Relaxed crystal structures

Cs2PbI2Cl2 (I4/mmm), relaxed in PBE:
{"group": "I4/mmm", "cell": {"a": 5.759, "c": 19.504}, "sites": [["Pb", "2a", 0, 0, 0], ["Cl", "4c", 0, 0.5, 0], ["I", "4e", 0, 0, 0.1662], ["Cs", "4e", 0, 0, 0.3683]]}

CsCl (F-43m), relaxed in PBE:
{"group": "F-43m", "cell": {"a": 7.822}, "sites": [["Cs", "4a", 0, 0, 0], ["Cl", "4c", 0.25, 0.25, 0.25]]}

Cs2KCl (R-3m), relaxed in PBE:
{"group": "R-3m", "cell": {"a": 5.021, "c": 37.96}, "sites": [["Cl", "3a", 0, 0, 0], ["K", "3b", 0, 0, 0.5], ["Cs", "6c", 0, 0, 0.279]]}

Cs2KCl (I-42d), relaxed in PBE:
{"group": "I-42d", "cell": {"a": 10.481, "c": 12.437}, "sites": [["Cl", "4a", 0, 0, 0], ["K", "4b", 0, 0, 0.5], ["Cs", "8d", 0.1262, 0.25, 0.125]]}

CsCl (I4/mmm), relaxed in PBE:
{"group": "I4/mmm", "cell": {"a": 18.737, "c": 6.979}, "sites": [["Cl", "2a", 0, 0, 0], ["Cs", "2b", 0, 0, 0.5], ["Cl", "8h", 0.1849, 0.1849, 0], ["Cs", "8h", 0.3151, 0.3151, 0], ["Cs", "8i", 0.1881, 0, 0], ["Cl", "8j", 0.3121, 0.5, 0]]}

Cs9I4Cl5 (I4/mmm), relaxed in PBE:
{"group": "I4/mmm", "cell": {"a": 20.081, "c": 7.4}, "sites": [["Cl", "2a", 0, 0, 0], ["Cs", "2b", 0, 0, 0.5], ["I", "8h", 0.1894, 0.1894, 0], ["Cs", "8h", 0.3269, 0.3269, 0], ["Cs", "8i", 0.1761, 0, 0], ["Cl", "8j", 0.3275, 0.5, 0]]}

CsCl (Cmmm), relaxed in PBE:
{"group": "Cmmm", "cell": {"a": 26.518, "b": 6.957, "c": 16.658}, "sites": [["Cl", "2a", 0, 0, 0], ["Cs", "2b", 0.5, 0, 0], ["Cl", "4g", 0.1848, 0, 0], ["Cs", "4g", 0.315, 0, 0], ["Cl", "4k", 0, 0, 0.295], ["Cs", "4l", 0, 0.5, 0.295], ["Cs", "2d", 0, 0, 0.5], ["Cl", "2c", 0.5, 0, 0.5], ["Cs", "8o", 0.094, 0, 0.1496], ["Cl", "8o", 0.406, 0, 0.1493]]}

Cs2BrCl (Cmmm), relaxed in PBE:
{"group": "Cmmm", "cell": {"a": 27.29, "b": 7.128, "c": 17.231}, "sites": [["Cl", "2a", 0, 0, 0], ["Cs", "2b", 0.5, 0, 0], ["Br", "4g", 0.1869, 0, 0], ["Cs", "4g", 0.3199, 0, 0], ["Br", "4k", 0, 0, 0.2939], ["Cs", "4l", 0, 0.5, 0.2884], ["Cs", "2d", 0, 0, 0.5], ["Br", "2c", 0.5, 0, 0.5], ["Cs", "8o", 0.0917, 0, 0.1443], ["Cl", "8o", 0.4096, 0, 0.144]]}

CsI (I4/mmm), relaxed in PBE:
{"group": "I4/mmm", "cell": {"a": 20.864, "c": 7.76}, "sites": [["I", "2a", 0, 0, 0], ["Cs", "2b", 0, 0, 0.5], ["I", "8h", 0.1852, 0.1852, 0], ["Cs", "8h", 0.3155, 0.3155, 0], ["Cs", "8i", 0.1864, 0, 0], ["I", "8j", 0.3112, 0.5, 0]]}

Cs5BrCl4 (Cmm2), relaxed in PBE:
{"group": "Cmm2", "cell": {"a": 26.485, "b": 7.033, "c": 17.025}, "sites": [["Cl", "2a", 0, 0, 0], ["Cs", "2b", 0, 0.5, 0.0007], ["Cl", "4d", 0.1851, 0, -0.0016], ["Cs", "4d", 0.3152, 0, -0.0007], ["Br", "2a", 0, 0, 0.2977], ["Cs", "2a", 0, 0, 0.5087], ["Cl", "2a", 0, 0, 0.7104], ["Cs", "2b", 0, 0.5, 0.2904], ["Br", "2b", 0, 0.5, 0.5028], ["Cs", "2b", 0, 0.5, 0.713], ["Cs", "4d", 0.0952, 0, 0.1446], ["Cs", "4d", 0.0937, 0, 0.8531], ["Cl", "4d", 0.4061, 0, 0.1456], ["Cl", "4d", 0.4063, 0, 0.8542]]}

Cs10Br3Cl7 (Cmmm), relaxed in PBE:
{"group": "Cmmm", "cell": {"a": 26.506, "b": 7.066, "c": 17.227}, "sites": [["Cl", "2a", 0, 0, 0], ["Cs", "2b", 0.5, 0, 0], ["Cl", "4g", 0.1857, 0, 0], ["Cs", "4g", 0.3156, 0, 0], ["Br", "4k", 0, 0, 0.2932], ["Cs", "4l", 0, 0.5, 0.2883], ["Cs", "2d", 0, 0, 0.5], ["Br", "2c", 0.5, 0, 0.5], ["Cs", "8o", 0.0951, 0, 0.143], ["Cl", "8o", 0.4066, 0, 0.1443]]}
